Relaxed structures: AgIn2PSe2

In AgIn2PSe2, every In atom was replaced by Ga, Sb or Bi. Each began in the structure of AgIn2PSe2, and the atoms and the lattice relaxed within its symmetry.

AgIn2PSe2 (I-4m2), relaxed in r2SCAN (VASP):
{"group": "I-4m2", "cell": {"a": 4.201, "c": 18.541}, "sites": [["Ag", "2a", 0, 0, 0], ["In", "4e", 0, 0, 0.3287], ["P", "2c", 0, 0.5, 0.25], ["Se", "4f", 0, 0.5, 0.5869]]}

AgIn2PSe2 (I-4m2), relaxed in PBEsol (VASP):
{"group": "I-4m2", "cell": {"a": 4.188, "c": 18.254}, "sites": [["Ag", "2a", 0, 0, 0], ["In", "4e", 0, 0, 0.3295], ["P", "2c", 0, 0.5, 0.25], ["Se", "4f", 0, 0.5, 0.5844]]}

AgIn2PSe2 (I-4m2), relaxed in vdW-DF-cx (SIESTA):
{"group": "I-4m2", "cell": {"a": 4.222, "c": 18.607}, "sites": [["Ag", "2a", 0, 0, 0], ["In", "4e", 0, 0, 0.3292], ["P", "2c", 0, 0.5, 0.25], ["Se", "4f", 0, 0.5, 0.5855]]}

AgGa2PSe2 (I-4m2), relaxed in PBEsol (VASP):
{"group": "I-4m2", "cell": {"a": 3.906, "c": 17.965}, "sites": [["Ag", "2a", 0, 0, 0], ["Ga", "4e", 0, 0, 0.3242], ["P", "2c", 0, 0.5, 0.25], ["Se", "4f", 0, 0.5, 0.595]]}

AgGa2PSe2 (I-4m2), relaxed in vdW-DF-cx (SIESTA):
{"group": "I-4m2", "cell": {"a": 3.944, "c": 18.368}, "sites": [["Ag", "2a", 0, 0, 0], ["Ga", "4e", 0, 0, 0.3236], ["P", "2c", 0, 0.5, 0.25], ["Se", "4f", 0, 0.5, 0.596]]}

AgSb2PSe2 (I-4m2), unstable to distortion according to a learned potential, relaxed in PBEsol (VASP) (doubtful: it relaxed to a cell whose proportions differ from the given one's by over 8%):
{"group": "I-4m2", "cell": {"a": 4.904, "c": 12.496}, "sites": [["Ag", "2a", 0, 0, 0], ["P", "2c", 0, 0.5, 0.25], ["Sb", "4e", 0, 0, 0.3266], ["Se", "4f", 0, 0.5, 0.5781]]}

AgBi2PSe2 (I-4m2), unstable to distortion according to a learned potential, relaxed in PBEsol (VASP):
{"group": "I-4m2", "cell": {"a": 4.641, "c": 17.417}, "sites": [["Ag", "2a", 0, 0, 0], ["Bi", "4e", 0, 0, 0.3396], ["P", "2c", 0, 0.5, 0.25], ["Se", "4f", 0, 0.5, 0.5679]]}

AgSb2PSe2 (I-4m2), held on the lattice of AgIn2PSe2, relaxed in r2SCAN (VASP):
{"group": "I-4m2", "cell": {"a": 4.204, "c": 18.524}, "sites": [["Ag", "2a", 0, 0, 0], ["P", "2c", 0, 0.5, 0.25], ["Sb", "4e", 0, 0, 0.3361], ["Se", "4f", 0, 0.5, 0.5739]]}

AgSb2PSe2 (I-4m2), held on the lattice of AgIn2PSe2, relaxed in PBEsol (VASP):
{"group": "I-4m2", "cell": {"a": 4.192, "c": 18.226}, "sites": [["Ag", "2a", 0, 0, 0], ["P", "2c", 0, 0.5, 0.25], ["Sb", "4e", 0, 0, 0.3358], ["Se", "4f", 0, 0.5, 0.5725]]}

AgSb2PSe2 (I-4m2), held on the lattice of AgIn2PSe2, relaxed in vdW-DF-cx (SIESTA):
{"group": "I-4m2", "cell": {"a": 4.226, "c": 18.582}, "sites": [["Ag", "2a", 0, 0, 0], ["P", "2c", 0, 0.5, 0.25], ["Sb", "4e", 0, 0, 0.3359], ["Se", "4f", 0, 0.5, 0.5724]]}
